Relaxed structures: amorphous Zn78Al22 oxide

A learned potential made each cell by melting and quenching, and DFT then relaxed it at 0 K.

A cell of the glass, with its volume free (Al10O52Zn37), relaxed in r2SCAN+rVV10:
99
Lattice="10.5557 0 0 0 10.5557 0 0 0 10.5557" pbc="T T T"
O 3.424 10.143 0.018
Al 1.875 0.329 0.123
Zn 5.278 4.192 0.179
O 0.696 9.534 0.209
Zn 1.529 7.776 0.423
O 9.849 2.224 0.643
Zn 2.589 3.269 0.84
Zn 8.247 3.259 0.805
O 6.118 5.844 0.803
Zn 4.753 7.305 0.904
O 8.748 5.188 1.14
Zn 5.064 10.413 1.066
O 1.78 1.526 1.462
Al 10.468 5.627 1.554
Al 7.703 8.613 1.558
O 1.006 4.173 1.737
O 5.928 8.737 1.692
O 4.148 3.92 1.809
Zn 10.462 9.368 2.031
Al 0.351 2.51 2.078
O 0.53 7.299 2.092
Al 7.21 5.543 2.209
O 8.664 9.897 2.227
O 7.069 3.596 2.482
O 7.961 7.177 2.545
O 4.561 0.916 2.597
O 3.661 7.217 2.691
Zn 5.162 2.775 2.938
Zn 4.044 5.356 3.144
O 1.419 9.772 3.118
Zn 2.661 0.733 3.185
O 9.552 2.389 3.335
Zn 2.027 7.893 3.408
O 5.928 5.906 3.466
Zn 5.365 7.891 3.5
O 10.183 5.389 3.594
O 1.441 2.473 3.793
Al 7.884 2.783 3.841
Zn 1.32 4.576 3.909
Zn 9.4 7.176 3.857
Zn 8.599 10.349 4.131
O 7.307 1.183 4.292
Zn 5.476 0.55 4.352
O 3.027 4.77 4.7
Al 0.026 2.071 4.774
O 9.625 8.835 4.774
O 5.181 9.284 4.806
O 4.887 2.429 4.889
Zn 0.796 9.844 5.072
O 2.532 0.574 5.248
O 7.628 3.923 5.172
Zn 6.765 5.742 5.17
Zn 2.991 2.523 5.402
O 1.951 8.198 5.399
Zn 9.432 4.99 5.55
O 9.97 0.682 5.598
O 8.418 6.598 5.624
O 10.496 3.402 5.822
Zn 3.394 9.519 5.827
O 5.464 6.746 6.213
Zn 6.138 2.961 6.27
Zn 3.792 5.62 6.258
Zn 5.921 8.643 6.523
Zn 8.961 8.196 6.556
Zn 1.274 7.223 6.904
Zn 8.626 0.636 7.083
O 0.298 5.53 7.141
O 2.38 3.344 7.156
O 7.56 9.423 7.217
Al 0.697 3.827 7.324
O 7.454 2.17 7.44
O 5.056 4.332 7.379
O 4.256 9.268 7.528
O 2.846 6.407 7.77
Zn 6.187 5.907 7.869
O 10.3 8.068 7.988
O 4.617 1.788 8.199
Al 3.811 3.298 8.177
Zn 8.205 3.667 8.414
O 8.063 5.576 8.506
O 10.149 3.29 8.59
Zn 4.005 7.731 8.649
Zn 9.928 6.229 8.736
Zn 4.179 0.085 8.873
O 9.296 0.53 8.911
Zn 6.442 1.633 9.041
O 5.912 7.411 9.087
Zn 6.957 9.101 9.111
O 1.456 1.381 9.384
Zn 9.82 9.311 9.413
Al 10.338 1.806 9.522
Zn 2.305 5.615 9.504
O 3.449 4.016 9.767
O 6.074 0.015 9.938
O 6.851 3.277 10.026
Zn 7.568 6.447 10.18
O 0.532 6.039 10.311
O 3.212 7.173 10.362
O 8.287 8.303 10.438

A cell of the glass, with its volume free (Al10O51Zn36), relaxed in r2SCAN+rVV10:
97
Lattice="10.5618 0 0 0 10.5618 0 0 0 10.5618" pbc="T T T"
O 10.515 2.259 0.137
Al 7.713 7.571 0.228
Zn 0.878 3.922 0.337
Zn 4.14 7.834 0.255
O 8.107 3.819 0.471
O 4.798 3.558 0.667
Zn 6.336 4.724 0.866
O 4.13 9.743 0.852
O 0.71 7.561 1.079
Zn 3.37 4.834 1.199
Al 5.879 9.758 1.286
O 6.571 0.758 1.55
O 4.316 6.433 1.477
O 9.548 10.166 1.523
O 8.302 7.235 1.824
Zn 10.466 1.368 1.852
Zn 5.515 2.287 1.923
Zn 0.692 9.293 2.031
O 1.818 3.964 2.082
Zn 8.639 3.75 2.299
O 1.621 0.465 2.367
Zn 10.06 6.843 2.484
Zn 8.083 0.288 2.695
O 6.628 3.803 2.704
O 5.835 8.814 2.72
Zn 3.45 10.235 2.762
O 9.046 2.016 3.085
Zn 2.282 2.181 3.068
Zn 4.583 7.331 3.169
O 4.152 1.507 3.296
O 9.932 4.999 3.285
Zn 7.351 7.823 3.394
O 3.11 8.537 3.534
Al 1.094 4.565 3.601
O 0.244 8.335 3.737
O 5.999 6.289 4.025
Al 6.196 4.572 4.183
O 1.785 6.044 4.215
Al 1.805 7.808 4.374
O 7.853 9.805 4.354
O 1.504 3.162 4.562
Zn 8.139 2.147 4.83
Al 4.754 2.02 4.907
O 4.794 3.791 4.903
O 8.382 7.209 5.013
Zn 9.469 8.913 5.029
Zn 9.066 5.416 5.158
O 6.352 1.352 5.252
O 7.52 4.133 5.335
Al 6.654 10.182 5.65
Zn 6.667 6.886 5.889
O 4.963 9.727 5.992
O 9.344 1.414 6.092
O 3.621 1.663 6.206
Zn 1.27 6.047 6.189
O 1.907 7.918 6.15
Zn 2.039 2.794 6.345
Zn 4.243 4.834 6.454
O 4.915 6.656 6.548
O 10.292 4.975 6.559
Zn 9.742 3.05 6.936
Zn 3.863 8.203 6.862
O 10.104 8.915 6.858
Al 4.085 0.238 7.125
O 7.447 9.504 7.115
O 2.485 4.945 7.208
Zn 6.955 4.059 7.271
Zn 9.274 0.147 7.491
O 7.554 6.245 7.618
Zn 8.62 7.859 7.621
Al 1.178 8.961 7.695
O 2.77 9.796 7.676
O 0.884 2.672 7.843
O 5.236 4.286 8.133
O 8.414 3.45 8.308
Zn 0.848 4.526 8.384
O 5.094 0.52 8.532
Zn 5.743 6.297 8.554
O 1.238 7.486 8.731
Zn 2.802 6.245 8.793
O 0.422 10.194 8.884
Zn 6.712 10.169 8.856
O 4.237 7.482 8.971
O 8.36 0.558 9.235
Zn 1.125 1.371 9.285
Zn 4.02 3.361 9.383
Zn 8.447 5.059 9.44
O 9.124 7.915 9.71
O 2.862 1.908 9.828
Zn 3.799 0.338 9.948
O 10.369 5.374 9.857
Zn 8.58 2.301 9.959
O 2.476 4.728 9.951
Al 0.157 7.115 10.047
O 6.883 6.134 10.219
Zn 9.554 9.924 10.198
O 6.65 8.942 10.493

A cell of the glass, with its volume free (Al10O51Zn36), relaxed in r2SCAN+rVV10:
97
Lattice="10.5527 0 0 0 10.5527 0 0 0 10.5527" pbc="T T T"
O 4.628 6.23 0.116
Zn 6.294 7.146 0.072
O 9.988 7.316 0.225
O 6.045 9.128 0.313
Zn 1.799 0.684 0.41
O 1.035 2.492 0.371
O 3.72 0.723 0.519
O 8.018 1.047 0.467
O 1.926 7.781 0.456
Zn 9.714 2.085 0.816
O 0.086 0.029 1.263
O 3.823 3.533 1.297
Zn 7.883 4.326 1.494
Al 4.57 5.159 1.48
Zn 1.89 4.136 1.578
O 7.588 7.382 1.556
Al 9.297 7.091 1.799
O 6.205 5.022 2.097
Zn 6.868 9.163 2.059
Zn 2.441 7.534 2.281
Zn 4.139 0.177 2.381
Zn 7.396 1.471 2.379
O 8.79 2.782 2.47
O 3.272 5.713 2.563
O 9.133 5.587 2.666
O 10.011 8.29 2.824
O 3.84 8.862 2.806
Al 9.909 10.04 2.773
O 5.598 1.429 3.001
O 8.176 10.321 2.965
Zn 4.162 2.862 3.06
O 1.21 3.707 3.335
Zn 7.042 6.391 3.267
Zn 9.807 4.01 3.565
O 3.067 1.31 3.795
O 6.417 8.466 3.85
Zn 1.189 1.88 3.883
O 0.211 0.272 4.089
O 1.627 7.116 4.102
Al 4.745 8.49 4.25
Zn 2.375 5.233 4.254
O 4.826 3.978 4.542
Zn 10.236 7.485 4.573
Zn 7.55 9.824 4.845
Zn 5.824 2.351 4.884
O 6.943 5.789 5.079
O 9.611 3.436 5.411
O 4.476 7.083 5.406
Zn 2.515 8.105 5.425
O 3.921 9.589 5.45
Al 3.268 0.715 5.481
Al 5.279 5.413 5.495
O 9.316 9.067 5.501
O 7.167 1.229 5.591
O 10.111 6.025 5.812
Al 0.174 10.264 5.802
O 2.377 4.538 6.043
Zn 8.43 5.06 5.981
O 1.655 0.857 6.179
O 4.444 1.704 6.334
Zn 0.598 4.105 6.329
Zn 8.627 2.15 6.409
O 1.119 8.832 6.527
O 6.671 9.359 6.736
O 9.692 0.619 7.023
Zn 5.123 8.318 7.032
Zn 5.969 0.658 7.11
Zn 3.67 3.484 7.084
O 5.125 4.882 7.16
Zn 0.598 6.839 7.154
Zn 8.562 9.463 7.285
O 7.799 3.943 7.539
Zn 0.785 1.3 7.954
O 0.354 3.225 8.177
Zn 2.129 9.129 8.204
Al 6.366 4.728 8.392
O 1.884 7.155 8.542
O 4.06 8.841 8.553
O 10.164 6.005 8.663
O 2.956 2.875 8.806
Zn 9.311 4.277 8.78
O 6.126 0.788 8.993
O 6.958 6.315 8.955
O 8.85 9.047 9.118
Zn 8.658 7.093 9.198
O 1.194 10.432 9.238
Al 1.494 3.494 9.521
O 5.798 3.628 9.634
Zn 3.453 7.372 9.812
Zn 4.725 10.166 9.841
Zn 7.154 2.355 9.916
Zn 7.465 10.128 9.914
Al 0.901 6.599 9.982
Zn 4.274 2.546 10.189
Zn 10.454 9.311 10.328
O 8.67 3.64 10.429
O 1.486 5.002 10.426

A cell of the glass, with its volume free (Al10O50Zn35), relaxed in r2SCAN+rVV10:
95
Lattice="10.6425 0 0 0 10.6425 0 0 0 10.6425" pbc="T T T"
Zn 3.518 1.945 0.008
O 1.307 6.162 0.095
Zn 9.977 2.051 0.333
O 2.409 3.459 0.647
Zn 6.374 2.136 0.807
O 6.499 7.303 0.776
O 9.468 7.309 0.767
Zn 2.148 9.711 0.835
O 5.706 0.252 1.026
Al 0.399 6.883 1.403
O 2.668 0.844 1.556
Zn 4.583 7.538 1.627
O 8.244 4.717 1.794
Zn 8.027 8.161 1.782
O 1.16 8.383 1.927
O 4.813 2.405 2.143
Zn 3.803 4.049 2.062
Zn 6.692 5.749 2.099
O 3.848 9.221 2.102
Al 4.357 0.372 2.215
O 10.242 2.33 2.256
Zn 1.585 2.396 2.281
O 4.775 5.719 2.355
O 7.665 2.145 2.758
Al 8.874 3.434 2.798
O 8.941 9.562 2.846
O 0.282 5.943 2.912
Zn 8.992 0.811 3.131
O 2.248 3.916 3.337
Zn 2.653 8.425 3.359
O 7.51 6.987 3.45
Zn 0.071 8.947 3.462
Zn 5.932 2.043 3.681
O 4.836 0.421 3.911
Zn 9.217 6.152 3.902
Al 1.508 5.36 4.059
O 9.165 4.23 4.334
Zn 4.423 5.962 4.28
O 2.594 6.754 4.289
O 1.574 9.666 4.36
O 4.555 4.172 4.903
Zn 8.689 9.368 4.866
O 9.831 7.784 4.956
O 4.942 7.686 5.078
O 9.237 0.638 5.166
Zn 6.836 7.421 5.199
Zn 5.105 9.737 5.191
Zn 2.819 3.254 5.257
O 1.769 1.7 5.374
O 6.649 2.319 5.437
Al 2.043 10.637 5.697
Zn 8.343 3.475 5.832
O 1.548 4.794 5.757
O 6.994 9.525 5.8
Al 5.572 3.521 6.142
Zn 3.29 7.814 6.104
Zn 7.525 0.799 6.173
Zn 0.017 1.523 6.328
O 3.49 9.825 6.394
O 6.9 4.485 6.725
Zn 9.691 7.317 6.796
O 7.629 7.081 6.902
O 1.016 10.587 7.173
O 9.371 2.658 7.29
O 4.457 2.96 7.322
Al 1.628 5.533 7.338
O 2.463 7.049 7.56
O 10.601 5.917 7.773
Zn 7.428 9.087 7.766
Al 7.049 5.745 7.871
O 6.977 0.627 8.041
Zn 9.815 4.235 8.284
O 9.322 8.606 8.288
Zn 2.738 10.202 8.257
Zn 5.362 1.676 8.464
O 2.303 4.557 8.675
Zn 8.485 1.486 8.849
Zn 4.286 4.283 8.839
O 5.562 5.835 8.785
Zn 0.058 9.873 8.79
O 6.063 8.651 8.995
O 8.307 5.503 9.08
O 3.968 0.518 9.316
Zn 9.326 7.142 9.546
Zn 2.333 7.376 9.495
O 10.008 0.707 9.701
O 1.719 9.235 9.661
Al 5.572 7.225 9.858
O 5.108 2.948 10.019
O 10.464 3.829 10.107
Zn 5.419 10.035 10.059
Al 1.455 4.482 10.238
O 3.968 7.45 10.444
O 8.002 2.5 10.465
Zn 8.42 4.372 10.6

A cell of the glass, with its volume free (Al10O51Zn36), relaxed in r2SCAN+rVV10:
97
Lattice="10.4769 0 0 0 10.4769 0 0 0 10.4769" pbc="T T T"
Zn 4.771 2.914 0.105
O 10.236 6.108 0.398
O 6.45 1.926 0.506
Zn 9.76 4.202 0.643
O 4.835 4.759 0.741
Al 0.806 7.395 0.919
Zn 5.659 0.001 0.956
O 0.915 1.363 0.992
O 7.713 4.53 1.029
Zn 8.423 6.423 1.024
Al 8.719 9.717 1.022
Zn 3.219 5.68 1.064
O 3.807 9.47 1.057
Zn 2.542 0.403 1.199
Zn 1.801 3.139 1.247
O 7.1 8.962 1.328
O 3.55 2.171 1.499
O 10.17 8.649 1.608
Zn 7.684 2.557 1.915
O 2.228 7.071 1.918
O 8.636 0.701 2.027
O 0.363 3.933 2.194
Zn 6.106 4.954 2.237
Zn 0.054 0.688 2.696
Zn 3.029 8.641 2.802
O 5.547 0.536 2.896
Al 4.578 1.976 2.923
O 5.647 6.707 2.9
O 8.425 7.149 2.872
Al 6.847 7.963 2.851
O 1.981 10.323 3.055
O 5.619 3.363 3.251
Al 9.816 8.148 3.356
O 8.545 3.234 3.537
Zn 7.933 0.176 3.828
Al 10.283 3.488 3.799
O 9.648 9.766 4.031
O 0.612 1.954 4.147
O 6.861 8.927 4.335
Al 2.045 0.99 4.392
O 3.533 1.94 4.368
O 3.235 5.31 4.507
Zn 4.497 6.748 4.543
O 3.978 8.664 4.482
Zn 7.069 3.099 4.694
O 0.248 7.489 4.68
Zn 5.361 10.263 4.701
Zn 4.224 3.784 4.829
O 0.225 4.583 5.095
O 7.231 1.185 5.257
Zn 9.716 6.103 5.583
Zn 0.044 9.243 5.732
Zn 1.873 5.131 5.828
O 1.738 10.453 5.823
O 5.749 3.684 5.988
Zn 6.897 7.922 6.008
Zn 3.308 9.293 6.155
O 5.386 6.695 6.33
O 8.087 6.438 6.463
O 4.798 0.146 6.606
Al 8.229 1.582 6.639
O 8.702 3.234 6.761
O 9.566 0.487 6.895
Zn 6.674 5.179 6.881
Zn 0.932 1.171 7.125
O 10.151 8.274 7.492
Zn 5.461 2.765 7.621
O 1.091 2.982 7.57
O 2.633 5.44 7.594
O 7.084 9.045 7.634
Zn 4.025 6.785 7.689
Al 6.035 10.438 7.82
Al 9.973 3.685 7.855
O 3.153 8.633 7.926
O 7.013 1.419 7.964
O 10.222 5.394 8.014
Zn 8.893 9.605 8.143
Zn 8.935 6.781 8.273
Zn 1.242 8.869 8.391
Zn 2.635 3.655 8.537
O 6.494 4.193 8.62
Zn 3.493 0.365 8.681
O 1.552 0.295 8.84
O 4.021 2.305 8.813
Zn 1.253 5.856 9.114
O 5.295 10.095 9.396
Zn 7.53 2.725 9.526
O 9.507 2.974 9.514
O 4.858 7.019 9.489
Zn 6.347 8.308 9.472
O 7.687 6.947 9.745
Zn 10.466 1.179 9.825
Zn 6.139 5.537 9.935
O 1.637 7.683 9.88
O 9.103 10.232 9.905
Zn 3.534 8.312 10.037
O 2.158 4.475 10.299
